Relaxed surfaces of HfTe2 (P-3m1)

Miller indices refer to the conventional cell with roughly a = 4.0 Å, c = 6.9 Å. A slab's termination, or an adsorbate's site, needn't be the most stable one. Unless it was free, the lattice is the bulk crystal's, which may come from another functional.

A (0001) slab with H added as an adsorbate (1 H, 6 Hf and 12 Te atoms), relaxed in r2SCAN with the first 9 atoms held:
19
Lattice="0 6.9139 0 -5.9876 3.457 0 0 0 25.3207" pbc="T T F"
Te -1.996 1.152 6.164
Te -3.992 4.609 6.164
Te 0 4.609 6.164
Hf 0 0 7.909
Hf -1.996 3.457 7.909
Hf -3.992 6.914 7.909
Te -3.992 2.305 9.65
Te 0 2.305 9.65
Te -1.996 5.762 9.65
Te -1.969 1.157 13.145
Te -4.018 4.614 13.145
Te 0 4.615 13.161
Hf 0 0.005 14.896
Hf -2.026 3.472 14.873
Hf -3.961 6.929 14.873
Te -3.961 2.286 16.657
Te 0 2.502 16.728
Te -2.027 5.743 16.657
H 0 0.59 16.768

A (0001) slab with H added as an adsorbate (1 H, 6 Hf and 12 Te atoms), relaxed in r2SCAN with the first 9 atoms held:
19
Lattice="0 6.9139 0 -5.9876 3.457 0 0 0 25.3207" pbc="T T F"
Te -1.996 1.152 6.164
Te -3.992 4.609 6.164
Te 0 4.609 6.164
Hf 0 0 7.909
Hf -1.996 3.457 7.909
Hf -3.992 6.914 7.909
Te -3.992 2.305 9.65
Te 0 2.305 9.65
Te -1.996 5.762 9.65
Te -2.004 1.162 13.15
Te -3.986 4.606 13.203
Te -0.012 4.611 13.15
Hf -1.969 3.441 14.908
Hf -3.986 6.943 14.888
Hf -0.022 6.895 14.888
H -2.677 3.85 16.663
Te -5.983 5.759 16.668
Te -2.006 5.877 16.711
Te -4.097 9.17 16.711

A (0001) slab with H added as an adsorbate (1 H, 6 Hf and 12 Te atoms), relaxed in r2SCAN with the first 9 atoms held:
19
Lattice="0 6.9139 0 -5.9876 3.457 0 0 0 25.3207" pbc="T T F"
Te -1.996 1.152 6.164
Te -3.992 4.609 6.164
Te 0 4.609 6.164
Hf 0 0 7.909
Hf -1.996 3.457 7.909
Hf -3.992 6.914 7.909
Te -3.992 2.305 9.65
Te 0 2.305 9.65
Te -1.996 5.762 9.65
Te -1.92 1.197 13.152
Te -0.002 4.525 13.163
Te -4.067 4.655 13.152
Hf -2.153 3.541 14.864
Hf -3.836 7.002 14.863
Hf -5.986 10.203 14.864
Te -5.986 5.766 16.428
Te -1.993 5.76 16.686
Te -3.995 9.217 16.69
H -5.982 5.772 18.098

A (0001) slab with H added as an adsorbate (1 H, 6 Hf and 12 Te atoms), relaxed in r2SCAN with the first 9 atoms held:
19
Lattice="0 6.9139 0 -5.9876 3.457 0 0 0 25.3207" pbc="T T F"
Te -1.996 1.152 6.164
Te -3.992 4.609 6.164
Te 0 4.609 6.164
Hf 0 0 7.909
Hf -1.996 3.457 7.909
Hf -3.992 6.914 7.909
Te -3.992 2.305 9.65
Te 0 2.305 9.65
Te -1.996 5.762 9.65
Te -1.995 1.152 12.903
Te -3.992 4.609 13.345
Te 0 4.609 13.345
Hf -0.22 0.127 15.01
Hf -1.995 3.202 15.009
Hf -3.771 7.041 15.009
H -1.996 1.152 15.5
Te -4.151 2.397 16.755
Te -1.996 5.576 16.755
Te -5.827 5.855 16.755

A (0001) slab with O2H added as an adsorbate (1 H, 6 Hf, 2 O and 12 Te atoms), relaxed in r2SCAN with the first 9 atoms held:
21
Lattice="0 6.9139 0 -5.9876 3.457 0 0 0 25.3207" pbc="T T F"
Te -1.996 1.152 6.164
Te -3.992 4.609 6.164
Te 0 4.609 6.164
Hf 0 0 7.909
Hf -1.996 3.457 7.909
Hf -3.992 6.914 7.909
Te -3.992 2.305 9.65
Te 0 2.305 9.65
Te -1.996 5.762 9.65
Te -1.966 1.182 13.116
Te -4.019 4.64 13.118
Te 0 4.593 13.12
Hf -3.912 6.978 14.847
Hf -2.074 3.518 14.852
Hf -5.984 10.298 14.853
Te 0.001 2.317 16.416
Te -3.99 2.317 16.641
Te -1.996 5.781 16.637
O -0.022 2.247 18.549
O -0.108 3.556 19.092
H -1.059 3.641 19.263

A (0001) slab (6 Hf and 12 Te atoms), relaxed in r2SCAN with the first 9 atoms held:
18
Lattice="0 6.9139 0 -5.9876 3.457 0 0 0 25.3207" pbc="T T F"
Te -1.996 1.152 6.164
Te -3.992 4.609 6.164
Te 0 4.609 6.164
Hf 0 0 7.909
Hf -1.996 3.457 7.909
Hf -3.992 6.914 7.909
Te -3.992 2.305 9.65
Te 0 2.305 9.65
Te -1.996 5.762 9.65
Te -1.996 1.153 13.199
Te -3.993 4.61 13.199
Te -0.001 4.61 13.199
Hf 0 0 14.944
Hf -1.996 3.457 14.942
Hf -3.992 6.915 14.942
Te -3.992 2.305 16.689
Te -0.001 2.306 16.689
Te -1.997 5.762 16.688
